Relaxed structures from a DFT study of the etch step *ZnF2 + *O + HF(g) + H2O(g) → *ZnF2-F + *O-H + H2O(g) (HF splitting its H-F bond over ZnF2 and O, with H2O as the proton's relay) on fluorinated wurtzite ZnO(0001), with 5.6 bridging F per nm²

They can include metastable forms and reference structures, such as a clean host or a free molecule. Learned potentials proposed many of the starting structures, and made any amorphous part.

A slab (F6H6O48Zn48), relaxed in r2SCAN+rVV10 with the first 54 atoms held:
108
Lattice="11.174 0 0 -5.587 9.677 0 0 0 27.5" pbc="T T F"
H 0.863 1.576 6
H 6.45 1.576 6
H 0.863 4.802 6
H 6.45 4.801 6
H 0.863 8.027 6
H 6.45 8.027 6
O 0.86 1.577 6.964
O 6.447 1.577 6.964
O 3.672 3.197 6.997
O 9.259 3.197 6.997
O 0.86 4.803 6.964
O 6.447 4.803 6.964
O -1.915 6.423 6.997
O 3.672 6.423 6.997
O 0.86 8.028 6.964
O 6.447 8.029 6.964
O -1.915 9.648 6.997
O 3.672 9.649 6.997
Zn 4.475 1.585 7.592
Zn 10.062 1.585 7.592
Zn 1.898 3.19 7.625
Zn 7.486 3.19 7.625
Zn -1.112 4.81 7.592
Zn 4.475 4.81 7.592
Zn -3.689 6.416 7.625
Zn 1.899 6.416 7.625
Zn -1.112 8.036 7.592
Zn 4.475 8.036 7.592
Zn -3.689 9.642 7.625
Zn 1.898 9.642 7.625
O 4.606 1.587 9.586
O 10.193 1.587 9.586
O 1.751 3.179 9.559
O 7.339 3.179 9.559
O -0.981 4.812 9.586
O 4.606 4.812 9.586
O 1.752 6.405 9.559
O 7.339 6.405 9.559
O -0.981 8.038 9.586
O 4.606 8.038 9.586
O -3.836 9.63 9.559
O 1.751 9.63 9.559
Zn 3.638 3.2 10.166
Zn 9.225 3.2 10.166
Zn -1.949 6.425 10.166
Zn 3.638 6.425 10.166
Zn -1.949 9.651 10.166
Zn 3.638 9.651 10.166
Zn 0.864 1.565 10.272
Zn 6.451 1.565 10.272
Zn 0.864 4.791 10.272
Zn 6.451 4.79 10.272
Zn 0.864 8.016 10.272
Zn 6.451 8.016 10.272
O 3.584 3.192 12.127
O 9.171 3.193 12.128
O -2.003 6.418 12.128
O 3.583 6.419 12.127
O -2.004 9.644 12.128
O 3.584 9.644 12.127
O 0.885 1.575 12.231
O 6.472 1.574 12.231
O 0.885 4.801 12.23
O 6.472 4.801 12.23
O 0.885 8.026 12.23
O 6.473 8.027 12.23
Zn 4.556 1.58 12.682
Zn 10.143 1.58 12.681
Zn -1.031 4.805 12.681
Zn 4.556 4.806 12.681
Zn -1.031 8.032 12.681
Zn 4.556 8.032 12.68
Zn 1.783 3.188 12.953
Zn 7.368 3.188 12.953
Zn 1.782 6.414 12.954
Zn 7.368 6.414 12.954
Zn -3.806 9.639 12.955
Zn 1.782 9.638 12.954
O 4.529 1.578 14.611
O 10.116 1.577 14.61
O -1.058 4.803 14.611
O 4.529 4.804 14.609
O -1.059 8.03 14.61
O 4.529 8.029 14.609
O 1.803 3.191 14.959
O 7.389 3.189 14.959
O 1.802 6.416 14.959
O 7.388 6.415 14.96
O -3.786 9.642 14.961
O 1.802 9.64 14.96
Zn 3.717 3.192 15.3
Zn 9.303 3.19 15.297
Zn -1.871 6.417 15.297
Zn 3.716 6.417 15.298
Zn -1.872 9.643 15.299
Zn 3.716 9.641 15.3
Zn 0.687 1.579 15.536
Zn 6.275 1.576 15.534
Zn 0.687 4.803 15.535
Zn 6.274 4.803 15.536
Zn 0.686 8.028 15.538
Zn 6.272 8.028 15.538
F -0.287 3.189 16.629
F 5.296 3.195 16.63
F -0.288 6.419 16.629
F 5.297 6.418 16.63
F -0.288 9.64 16.629
F 5.294 9.638 16.631

A slab (F7H9O49Zn48), relaxed in r2SCAN+rVV10 with the first 54 atoms held:
113
Lattice="11.174 0 0 -5.587 9.677 0 0 0 27.5" pbc="T T F"
H 0.863 1.576 6
H 6.45 1.576 6
H 0.863 4.802 6
H 6.45 4.801 6
H 0.863 8.027 6
H 6.45 8.027 6
O 0.86 1.577 6.964
O 6.447 1.577 6.964
O 3.672 3.197 6.997
O 9.259 3.197 6.997
O 0.86 4.803 6.964
O 6.447 4.803 6.964
O -1.915 6.423 6.997
O 3.672 6.423 6.997
O 0.86 8.028 6.964
O 6.447 8.029 6.964
O -1.915 9.648 6.997
O 3.672 9.649 6.997
Zn 4.475 1.585 7.592
Zn 10.062 1.585 7.592
Zn 1.898 3.19 7.625
Zn 7.486 3.19 7.625
Zn -1.112 4.81 7.592
Zn 4.475 4.81 7.592
Zn -3.689 6.416 7.625
Zn 1.899 6.416 7.625
Zn -1.112 8.036 7.592
Zn 4.475 8.036 7.592
Zn -3.689 9.642 7.625
Zn 1.898 9.642 7.625
O 4.606 1.587 9.586
O 10.193 1.587 9.586
O 1.751 3.179 9.559
O 7.339 3.179 9.559
O -0.981 4.812 9.586
O 4.606 4.812 9.586
O 1.752 6.405 9.559
O 7.339 6.405 9.559
O -0.981 8.038 9.586
O 4.606 8.038 9.586
O -3.836 9.63 9.559
O 1.751 9.63 9.559
Zn 3.638 3.2 10.166
Zn 9.225 3.2 10.166
Zn -1.949 6.425 10.166
Zn 3.638 6.425 10.166
Zn -1.949 9.651 10.166
Zn 3.638 9.651 10.166
Zn 0.864 1.565 10.272
Zn 6.451 1.565 10.272
Zn 0.864 4.791 10.272
Zn 6.451 4.79 10.272
Zn 0.864 8.016 10.272
Zn 6.451 8.016 10.272
O 3.577 3.181 12.131
O 9.178 3.198 12.115
O -2.004 6.435 12.121
O 3.6 9.601 12.142
O -1.988 9.668 12.136
O 0.863 1.567 12.208
O 6.475 1.557 12.23
O 0.879 4.839 12.214
O 6.459 4.791 12.22
O 3.613 6.424 12.155
O 0.882 8.021 12.235
O 6.475 8.036 12.252
Zn 4.572 1.592 12.733
Zn 10.126 1.569 12.665
Zn -1.034 4.817 12.668
Zn 4.551 4.788 12.705
Zn -1.032 8.044 12.693
Zn 4.575 8.02 12.789
Zn 1.738 3.197 12.878
Zn 7.372 3.181 12.921
Zn 7.369 6.393 12.922
Zn -3.793 9.669 12.939
Zn 1.802 6.423 12.969
Zn 1.794 9.626 12.953
O 10.075 1.576 14.578
O 4.54 4.702 14.639
O -1.079 4.836 14.589
O -1.088 8.063 14.623
O 4.575 1.64 14.678
O 1.656 3.215 14.847
O 4.629 7.991 14.767
O 1.814 0.067 14.948
O 7.399 3.177 14.897
O 7.379 6.348 14.926
O 1.847 6.418 14.972
O 1.829 9.604 14.957
Zn 3.525 3.169 15.223
Zn 3.735 0.018 15.344
Zn 9.302 3.209 15.276
Zn -1.882 6.434 15.295
Zn 3.739 9.638 15.345
Zn 3.765 6.339 15.371
Zn 6.49 8.048 15.427
Zn 0.621 1.64 15.55
Zn 6.3 4.724 15.538
Zn 0.662 4.839 15.526
Zn 0.684 8.02 15.543
Zn 6.355 1.541 15.551
F -0.327 3.277 16.621
F -0.284 6.443 16.616
F -0.264 9.618 16.641
F 10.684 0.345 16.801
F 5.154 5.937 16.822
F 5.91 2.994 17.007
F 3.64 3.011 17.236
H 4.708 2.994 17.273
O -4.567 7.999 17.452
H 6.047 7.205 17.597
H 6.04 8.778 17.63

A slab (F7H9O49Zn48), relaxed in r2SCAN+rVV10 with the first 54 atoms held:
113
Lattice="11.174 0 0 -5.587 9.677 0 0 0 27.5" pbc="T T F"
H 0.863 1.576 6
H 6.45 1.576 6
H 0.863 4.802 6
H 6.45 4.801 6
H 0.863 8.027 6
H 6.45 8.027 6
O 0.86 1.577 6.964
O 6.447 1.577 6.964
O 3.672 3.197 6.997
O 9.259 3.197 6.997
O 0.86 4.803 6.964
O 6.447 4.803 6.964
O -1.915 6.423 6.997
O 3.672 6.423 6.997
O 0.86 8.028 6.964
O 6.447 8.029 6.964
O -1.915 9.648 6.997
O 3.672 9.649 6.997
Zn 4.475 1.585 7.592
Zn 10.062 1.585 7.592
Zn 1.898 3.19 7.625
Zn 7.486 3.19 7.625
Zn -1.112 4.81 7.592
Zn 4.475 4.81 7.592
Zn -3.689 6.416 7.625
Zn 1.899 6.416 7.625
Zn -1.112 8.036 7.592
Zn 4.475 8.036 7.592
Zn -3.689 9.642 7.625
Zn 1.898 9.642 7.625
O 4.606 1.587 9.586
O 10.193 1.587 9.586
O 1.751 3.179 9.559
O 7.339 3.179 9.559
O -0.981 4.812 9.586
O 4.606 4.812 9.586
O 1.752 6.405 9.559
O 7.339 6.405 9.559
O -0.981 8.038 9.586
O 4.606 8.038 9.586
O -3.836 9.63 9.559
O 1.751 9.63 9.559
Zn 3.638 3.2 10.166
Zn 9.225 3.2 10.166
Zn -1.949 6.425 10.166
Zn 3.638 6.425 10.166
Zn -1.949 9.651 10.166
Zn 3.638 9.651 10.166
Zn 0.864 1.565 10.272
Zn 6.451 1.565 10.272
Zn 0.864 4.791 10.272
Zn 6.451 4.79 10.272
Zn 0.864 8.016 10.272
Zn 6.451 8.016 10.272
O 3.577 3.19 12.135
O 9.204 3.167 12.133
O -2.007 6.442 12.12
O 3.592 6.39 12.131
O -1.987 9.67 12.136
O 3.6 9.656 12.141
O 0.87 1.55 12.237
O 6.458 1.568 12.234
O 0.868 4.841 12.207
O 6.474 4.797 12.227
O 0.899 8.029 12.229
O 6.47 8.016 12.22
Zn 4.558 1.598 12.747
Zn -1.044 4.819 12.661
Zn 4.567 4.789 12.717
Zn -1.019 8.046 12.672
Zn 4.551 8.018 12.666
Zn 10.148 1.569 12.783
Zn 1.736 3.211 12.866
Zn 7.386 3.181 12.918
Zn 7.369 6.411 12.946
Zn -3.793 9.611 12.937
Zn 1.792 9.641 12.95
Zn 1.792 6.42 12.967
O -1.093 4.854 14.573
O 4.526 7.966 14.583
O -1.039 8.083 14.597
O 4.529 1.662 14.702
O 4.568 4.716 14.659
O 10.176 1.556 14.753
O 1.639 3.266 14.845
O 7.43 3.173 14.892
O 7.394 6.411 14.946
O -3.771 9.567 14.945
O 1.823 6.42 14.968
O 1.828 9.644 14.952
Zn 3.513 3.215 15.241
Zn -1.843 3.227 15.321
Zn 3.739 6.353 15.322
Zn -1.871 6.474 15.278
Zn 3.737 9.575 15.335
Zn -1.85 9.676 15.334
Zn 0.852 1.55 15.431
Zn 6.335 1.583 15.542
Zn 6.348 4.771 15.527
Zn 0.706 8.052 15.538
Zn 0.624 4.885 15.553
Zn 6.25 7.957 15.554
F 5.332 -0.001 16.637
F 5.321 6.298 16.635
F -0.297 6.528 16.62
F -0.521 3.629 16.808
F 5.098 9.205 16.799
F 5.925 3.166 16.978
H 4.719 3.246 17.275
F 3.663 3.317 17.254
O 0.935 1.592 17.45
H 0.36 0.82 17.624
H 0.385 2.392 17.593

A slab (F7H9O49Zn48), relaxed in r2SCAN+rVV10 with the first 54 atoms held:
113
Lattice="11.174 0 0 -5.587 9.677 0 0 0 27.5" pbc="T T F"
H 0.863 1.576 6
H 6.45 1.576 6
H 0.863 4.802 6
H 6.45 4.801 6
H 0.863 8.027 6
H 6.45 8.027 6
O 0.86 1.577 6.964
O 6.447 1.577 6.964
O 3.672 3.197 6.997
O 9.259 3.197 6.997
O 0.86 4.803 6.964
O 6.447 4.803 6.964
O -1.915 6.423 6.997
O 3.672 6.423 6.997
O 0.86 8.028 6.964
O 6.447 8.029 6.964
O -1.915 9.648 6.997
O 3.672 9.649 6.997
Zn 4.475 1.585 7.592
Zn 10.062 1.585 7.592
Zn 1.898 3.19 7.625
Zn 7.486 3.19 7.625
Zn -1.112 4.81 7.592
Zn 4.475 4.81 7.592
Zn -3.689 6.416 7.625
Zn 1.899 6.416 7.625
Zn -1.112 8.036 7.592
Zn 4.475 8.036 7.592
Zn -3.689 9.642 7.625
Zn 1.898 9.642 7.625
O 4.606 1.587 9.586
O 10.193 1.587 9.586
O 1.751 3.179 9.559
O 7.339 3.179 9.559
O -0.981 4.812 9.586
O 4.606 4.812 9.586
O 1.752 6.405 9.559
O 7.339 6.405 9.559
O -0.981 8.038 9.586
O 4.606 8.038 9.586
O -3.836 9.63 9.559
O 1.751 9.63 9.559
Zn 3.638 3.2 10.166
Zn 9.225 3.2 10.166
Zn -1.949 6.425 10.166
Zn 3.638 6.425 10.166
Zn -1.949 9.651 10.166
Zn 3.638 9.651 10.166
Zn 0.864 1.565 10.272
Zn 6.451 1.565 10.272
Zn 0.864 4.791 10.272
Zn 6.451 4.79 10.272
Zn 0.864 8.016 10.272
Zn 6.451 8.016 10.272
O 3.588 3.186 12.121
O 9.189 3.172 12.127
O -1.997 6.403 12.135
O 3.614 6.4 12.123
O -1.991 9.645 12.134
O 3.595 9.656 12.135
O 6.445 1.567 12.225
O 0.876 4.833 12.228
O 6.454 4.807 12.225
O 6.483 8.009 12.221
O 0.881 8.058 12.223
O 0.887 1.575 12.253
Zn 4.543 1.588 12.741
Zn -1.04 4.787 12.704
Zn 4.553 4.778 12.74
Zn -1.032 8.024 12.688
Zn 4.564 8.032 12.661
Zn 10.144 1.577 12.751
Zn 1.796 3.222 12.915
Zn 7.364 3.184 12.899
Zn 1.806 6.457 12.891
Zn -3.794 9.611 12.928
Zn 7.371 6.398 12.96
Zn 1.791 9.661 12.96
O -1.039 4.732 14.643
O -1.068 7.993 14.62
O 4.554 8.016 14.577
O 4.469 1.585 14.672
O 10.171 1.565 14.708
O 4.479 4.73 14.67
O 7.363 3.175 14.855
O 1.744 3.3 14.915
O 1.851 6.531 14.885
O 7.412 0.005 14.96
O 7.403 6.37 14.963
O -3.795 9.571 14.952
Zn 0.848 1.585 15.302
Zn 0.757 4.964 15.349
Zn -1.857 6.363 15.306
Zn 3.751 6.405 15.28
Zn -1.869 9.609 15.323
Zn 3.738 9.602 15.346
Zn 9.218 3.158 15.367
Zn 6.272 1.594 15.528
Zn 3.679 3.161 15.52
Zn 6.276 4.752 15.539
Zn 0.696 8.078 15.532
Zn 6.265 7.95 15.56
F -0.196 6.378 16.587
F 5.308 6.359 16.624
F -0.274 9.581 16.631
F 5.486 3.174 16.666
F 5.117 9.256 16.812
F -1.305 3.243 17.175
O 0.617 1.813 17.357
H -0.212 2.466 17.394
F 2.941 2.47 17.397
H 0.262 0.902 17.505
H 1.979 2.211 17.509

A slab (F7H9O49Zn48), relaxed in r2SCAN+rVV10 with the first 54 atoms held:
113
Lattice="11.174 0 0 -5.587 9.677 0 0 0 27.5" pbc="T T F"
H 0.863 1.576 6
H 6.45 1.576 6
H 0.863 4.802 6
H 6.45 4.801 6
H 0.863 8.027 6
H 6.45 8.027 6
O 0.86 1.577 6.964
O 6.447 1.577 6.964
O 3.672 3.197 6.997
O 9.259 3.197 6.997
O 0.86 4.803 6.964
O 6.447 4.803 6.964
O -1.915 6.423 6.997
O 3.672 6.423 6.997
O 0.86 8.028 6.964
O 6.447 8.029 6.964
O -1.915 9.648 6.997
O 3.672 9.649 6.997
Zn 4.475 1.585 7.592
Zn 10.062 1.585 7.592
Zn 1.898 3.19 7.625
Zn 7.486 3.19 7.625
Zn -1.112 4.81 7.592
Zn 4.475 4.81 7.592
Zn -3.689 6.416 7.625
Zn 1.899 6.416 7.625
Zn -1.112 8.036 7.592
Zn 4.475 8.036 7.592
Zn -3.689 9.642 7.625
Zn 1.898 9.642 7.625
O 4.606 1.587 9.586
O 10.193 1.587 9.586
O 1.751 3.179 9.559
O 7.339 3.179 9.559
O -0.981 4.812 9.586
O 4.606 4.812 9.586
O 1.752 6.405 9.559
O 7.339 6.405 9.559
O -0.981 8.038 9.586
O 4.606 8.038 9.586
O -3.836 9.63 9.559
O 1.751 9.63 9.559
Zn 3.638 3.2 10.166
Zn 9.225 3.2 10.166
Zn -1.949 6.425 10.166
Zn 3.638 6.425 10.166
Zn -1.949 9.651 10.166
Zn 3.638 9.651 10.166
Zn 0.864 1.565 10.272
Zn 6.451 1.565 10.272
Zn 0.864 4.791 10.272
Zn 6.451 4.79 10.272
Zn 0.864 8.016 10.272
Zn 6.451 8.016 10.272
O 3.586 3.188 12.129
O 9.173 3.191 12.138
O -1.991 6.439 12.137
O 3.581 6.411 12.13
O 3.605 9.65 12.128
O -1.995 9.652 12.12
O 0.881 1.576 12.217
O 6.477 1.573 12.236
O 0.874 4.807 12.226
O 6.476 4.795 12.237
O 0.871 8.021 12.234
O 6.469 8.012 12.217
Zn 4.557 1.576 12.697
Zn 10.156 1.585 12.714
Zn -1.038 4.813 12.686
Zn 4.556 4.8 12.682
Zn 4.559 8.025 12.676
Zn -1.039 8.057 12.734
Zn 1.768 3.187 12.933
Zn 7.376 6.416 12.944
Zn -3.805 9.635 12.925
Zn 1.798 9.626 12.922
Zn 7.372 3.185 12.961
Zn 1.777 6.412 12.953
O 4.563 1.595 14.632
O 10.158 1.592 14.648
O -1.083 4.828 14.618
O 4.535 4.779 14.618
O 4.532 8.005 14.604
O -1.081 8.112 14.673
O 1.776 3.213 14.92
O -3.815 9.606 14.879
O 1.853 9.606 14.918
O 7.379 3.178 14.996
O 1.797 6.416 14.96
O 7.396 6.412 14.952
Zn 3.676 3.175 15.263
Zn 9.322 3.195 15.312
Zn 3.713 6.401 15.289
Zn -1.863 6.461 15.299
Zn 3.763 9.639 15.29
Zn 3.664 0.045 15.423
Zn 6.335 1.517 15.458
Zn 0.675 4.807 15.523
Zn 6.287 4.824 15.511
Zn 0.693 8.044 15.535
Zn 6.286 8.03 15.503
Zn 0.762 1.557 15.599
F -0.284 6.446 16.64
F 5.294 6.387 16.633
F 5.312 9.609 16.645
F 5.431 0.043 16.663
F -0.274 3.242 16.657
F 5.241 3.28 16.761
F 2.703 1.286 17.006
H 3.306 1.686 17.859
H 4.67 2.724 18.01
O 4.071 2.217 18.655
H 3.612 2.861 19.202

A slab (F7H7O48Zn48), relaxed in r2SCAN+rVV10 with the first 54 atoms held:
110
Lattice="11.174 0 0 -5.587 9.677 0 0 0 27.5" pbc="T T F"
H 0.863 1.576 6
H 6.45 1.576 6
H 0.863 4.802 6
H 6.45 4.801 6
H 0.863 8.027 6
H 6.45 8.027 6
O 0.86 1.577 6.964
O 6.447 1.577 6.964
O 3.672 3.197 6.997
O 9.259 3.197 6.997
O 0.86 4.803 6.964
O 6.447 4.803 6.964
O -1.915 6.423 6.997
O 3.672 6.423 6.997
O 0.86 8.028 6.964
O 6.447 8.029 6.964
O -1.915 9.648 6.997
O 3.672 9.649 6.997
Zn 4.475 1.585 7.592
Zn 10.062 1.585 7.592
Zn 1.898 3.19 7.625
Zn 7.486 3.19 7.625
Zn -1.112 4.81 7.592
Zn 4.475 4.81 7.592
Zn -3.689 6.416 7.625
Zn 1.899 6.416 7.625
Zn -1.112 8.036 7.592
Zn 4.475 8.036 7.592
Zn -3.689 9.642 7.625
Zn 1.898 9.642 7.625
O 4.606 1.587 9.586
O 10.193 1.587 9.586
O 1.751 3.179 9.559
O 7.339 3.179 9.559
O -0.981 4.812 9.586
O 4.606 4.812 9.586
O 1.752 6.405 9.559
O 7.339 6.405 9.559
O -0.981 8.038 9.586
O 4.606 8.038 9.586
O -3.836 9.63 9.559
O 1.751 9.63 9.559
Zn 3.638 3.2 10.166
Zn 9.225 3.2 10.166
Zn -1.949 6.425 10.166
Zn 3.638 6.425 10.166
Zn -1.949 9.651 10.166
Zn 3.638 9.651 10.166
Zn 0.864 1.565 10.272
Zn 6.451 1.565 10.272
Zn 0.864 4.791 10.272
Zn 6.451 4.79 10.272
Zn 0.864 8.016 10.272
Zn 6.451 8.016 10.272
O 3.608 3.192 12.112
O -1.995 6.432 12.134
O 3.585 6.389 12.139
O 3.605 9.649 12.137
O -2.026 9.653 12.127
O 0.909 1.571 12.237
O 6.468 1.581 12.219
O 9.22 3.164 12.151
O 6.464 4.77 12.23
O 0.867 4.86 12.213
O 0.86 8.05 12.232
O 6.462 8.002 12.221
Zn 4.552 1.571 12.704
Zn -1.037 4.817 12.69
Zn 4.558 4.782 12.749
Zn 4.551 8.013 12.676
Zn -1.053 8.064 12.73
Zn 10.187 1.551 12.757
Zn 1.786 3.226 12.803
Zn 7.393 3.171 12.943
Zn 7.364 6.386 12.919
Zn 1.784 9.655 12.927
Zn 1.782 6.459 12.954
Zn -3.817 9.606 12.981
O 4.548 1.572 14.616
O -1.074 4.833 14.633
O 4.506 7.976 14.603
O 10.258 1.486 14.708
O 4.522 4.73 14.684
O -1.128 8.105 14.662
O 1.894 3.647 14.759
O 7.4 0.006 14.921
O 7.487 3.139 14.933
O 7.376 6.289 14.917
O 1.795 6.585 14.966
O -3.866 9.424 14.954
Zn -1.754 3.137 15.241
H 1.34 3.041 15.274
Zn 3.705 6.36 15.306
Zn -1.917 6.466 15.284
Zn 3.692 9.578 15.297
Zn 3.621 0.065 15.442
Zn 6.306 1.584 15.525
Zn 3.741 3.103 15.49
Zn 6.311 4.702 15.527
Zn 0.631 5.094 15.545
Zn 6.25 7.838 15.493
Zn 0.64 8.157 15.537
Zn 0.66 1.16 15.942
F 2.508 1.736 16.538
F -0.005 3.162 16.513
F 5.305 6.394 16.641
F 5.458 3.163 16.678
F -0.355 6.472 16.674
F -0.239 9.67 16.663
F 5.102 9.488 16.809

A slab (F7H7O48Zn48), relaxed in r2SCAN+rVV10 with the first 54 atoms held:
110
Lattice="11.174 0 0 -5.587 9.677 0 0 0 27.5" pbc="T T F"
H 0.863 1.576 6
H 6.45 1.576 6
H 0.863 4.802 6
H 6.45 4.802 6
H 0.863 8.027 6
H 6.45 8.027 6
O 0.86 1.577 6.964
O 6.447 1.577 6.964
O 3.672 3.197 6.997
O 9.259 3.197 6.997
O 0.86 4.803 6.964
O 6.447 4.803 6.964
O -1.915 6.423 6.997
O 3.672 6.423 6.997
O 0.86 8.028 6.964
O 6.447 8.029 6.964
O -1.915 9.648 6.997
O 3.672 9.648 6.997
Zn 4.475 1.585 7.592
Zn 10.062 1.585 7.592
Zn 1.898 3.19 7.626
Zn 7.486 3.19 7.626
Zn -1.112 4.81 7.592
Zn 4.475 4.81 7.592
Zn -3.688 6.416 7.626
Zn 1.898 6.416 7.626
Zn -1.112 8.036 7.592
Zn 4.475 8.036 7.592
Zn -3.688 9.642 7.626
Zn 1.898 9.642 7.626
O 4.606 1.587 9.586
O 10.193 1.587 9.586
O 1.752 3.179 9.559
O 7.339 3.179 9.559
O -0.981 4.812 9.586
O 4.606 4.812 9.586
O 1.752 6.405 9.559
O 7.339 6.405 9.559
O -0.981 8.038 9.586
O 4.606 8.038 9.586
O -3.836 9.63 9.559
O 1.752 9.63 9.559
Zn 3.638 3.2 10.166
Zn 9.225 3.2 10.166
Zn -1.949 6.425 10.166
Zn 3.638 6.425 10.166
Zn -1.949 9.651 10.166
Zn 3.638 9.651 10.166
Zn 0.864 1.565 10.272
Zn 6.451 1.565 10.272
Zn 0.864 4.791 10.272
Zn 6.451 4.79 10.272
Zn 0.864 8.016 10.272
Zn 6.451 8.016 10.272
O 3.561 3.184 12.126
O 9.193 3.187 12.137
O -2.003 6.449 12.138
O 3.591 6.404 12.134
O -1.978 9.645 12.112
O 0.909 1.579 12.237
O 6.468 1.569 12.219
O 0.874 4.824 12.22
O 6.448 4.777 12.232
O 6.454 7.966 12.213
O 0.878 8.056 12.23
O 3.633 9.673 12.151
Zn 4.552 1.589 12.703
Zn -1.036 4.825 12.675
Zn 4.535 4.774 12.729
Zn 4.549 8.02 12.69
Zn -1.028 8.055 12.748
Zn 10.187 1.609 12.758
Zn -3.8 9.6 12.801
Zn 7.372 3.172 12.927
Zn 1.776 6.439 12.921
Zn 1.806 9.656 12.942
Zn 1.77 3.221 12.98
Zn 7.369 6.368 12.954
O 4.549 1.587 14.616
O -1.081 4.861 14.602
O 4.513 8.001 14.633
O -0.915 1.671 14.709
O 4.461 4.731 14.662
O -1.064 8.106 14.683
O -3.692 9.186 14.757
O 7.487 0.015 14.933
O 7.402 3.149 14.92
O 1.788 6.541 14.919
O 1.722 3.408 14.952
O 7.382 6.248 14.967
Zn 9.419 0.021 15.24
H 1.34 0.117 15.266
Zn 9.281 3.257 15.294
Zn 3.67 6.368 15.283
Zn -1.883 6.476 15.306
Zn 3.622 3.095 15.438
Zn 3.742 0.055 15.49
Zn 6.307 1.572 15.526
Zn 6.229 4.676 15.538
Zn 0.66 4.991 15.498
Zn 6.218 7.74 15.546
Zn 0.724 8.129 15.527
Zn 0.663 1.995 15.942
F 2.508 1.419 16.54
F 5.582 9.67 16.513
F -0.284 6.442 16.642
F 5.352 3.166 16.662
F 5.232 6.364 16.674
F -0.129 9.672 16.677
F -0.474 3.356 16.803

A slab (F7H7O48Zn48), relaxed in r2SCAN+rVV10 with the first 54 atoms held:
110
Lattice="11.174 0 0 -5.587 9.677 0 0 0 27.5" pbc="T T F"
H 0.863 1.576 6
H 6.45 1.576 6
H 0.863 4.802 6
H 6.45 4.801 6
H 0.863 8.027 6
H 6.45 8.027 6
O 0.86 1.577 6.964
O 6.447 1.577 6.964
O 3.672 3.197 6.997
O 9.259 3.197 6.997
O 0.86 4.803 6.964
O 6.447 4.803 6.964
O -1.915 6.423 6.997
O 3.672 6.423 6.997
O 0.86 8.028 6.964
O 6.447 8.029 6.964
O -1.915 9.648 6.997
O 3.672 9.649 6.997
Zn 4.475 1.585 7.592
Zn 10.062 1.585 7.592
Zn 1.898 3.19 7.625
Zn 7.486 3.19 7.625
Zn -1.112 4.81 7.592
Zn 4.475 4.81 7.592
Zn -3.689 6.416 7.625
Zn 1.899 6.416 7.625
Zn -1.112 8.036 7.592
Zn 4.475 8.036 7.592
Zn -3.689 9.642 7.625
Zn 1.898 9.642 7.625
O 4.606 1.587 9.586
O 10.193 1.587 9.586
O 1.751 3.179 9.559
O 7.339 3.179 9.559
O -0.981 4.812 9.586
O 4.606 4.812 9.586
O 1.752 6.405 9.559
O 7.339 6.405 9.559
O -0.981 8.038 9.586
O 4.606 8.038 9.586
O -3.836 9.63 9.559
O 1.751 9.63 9.559
Zn 3.638 3.2 10.166
Zn 9.225 3.2 10.166
Zn -1.949 6.425 10.166
Zn 3.638 6.425 10.166
Zn -1.949 9.651 10.166
Zn 3.638 9.651 10.166
Zn 0.864 1.565 10.272
Zn 6.451 1.565 10.272
Zn 0.864 4.791 10.272
Zn 6.451 4.79 10.272
Zn 0.864 8.016 10.272
Zn 6.451 8.016 10.272
O 3.613 3.179 12.106
O -2.003 6.448 12.139
O -1.987 9.647 12.113
O 3.643 9.675 12.141
O 0.893 1.527 12.205
O 6.484 1.585 12.205
O 9.226 3.199 12.171
O 0.876 4.836 12.235
O 6.423 4.784 12.232
O 3.56 6.391 12.159
O 0.886 8.043 12.25
O 6.44 7.989 12.208
Zn 4.566 1.572 12.71
Zn -1.025 4.857 12.727
Zn 4.541 8.011 12.692
Zn -1.037 8.064 12.745
Zn 10.201 1.585 12.778
Zn 1.781 3.183 12.784
Zn 4.52 4.776 12.784
Zn 7.37 3.192 12.911
Zn 7.345 6.39 12.916
Zn -3.787 9.584 12.918
Zn 1.821 9.672 12.897
Zn 1.764 6.435 12.995
O 4.646 1.534 14.61
O 4.46 7.996 14.623
O 1.9 2.946 14.709
O 4.396 4.703 14.724
O -1.091 4.948 14.672
O -1.043 8.101 14.682
O -0.85 1.65 14.764
O 7.527 0.086 14.88
O 7.452 3.213 14.9
O 7.289 6.321 14.907
O -3.761 9.374 14.852
Zn -1.806 3.251 15.126
O 1.723 6.562 15.072
Zn 9.41 0.012 15.304
H 1.288 3.434 15.298
Zn -2.041 6.569 15.32
Zn 3.674 6.381 15.352
Zn 0.745 8.292 15.449
Zn 3.705 0.047 15.481
Zn 6.377 1.625 15.525
Zn 3.742 2.997 15.523
Zn 6.225 4.742 15.539
Zn 6.228 7.917 15.517
Zn 0.955 1.287 15.67
Zn 0.41 5.392 15.882
F 0.374 3.635 16.616
F 5.543 0.012 16.671
F 2.76 1.478 16.683
F 5.47 3.185 16.684
F 5.26 6.403 16.654
F 5.365 9.554 16.67
F -0.792 6.544 16.897
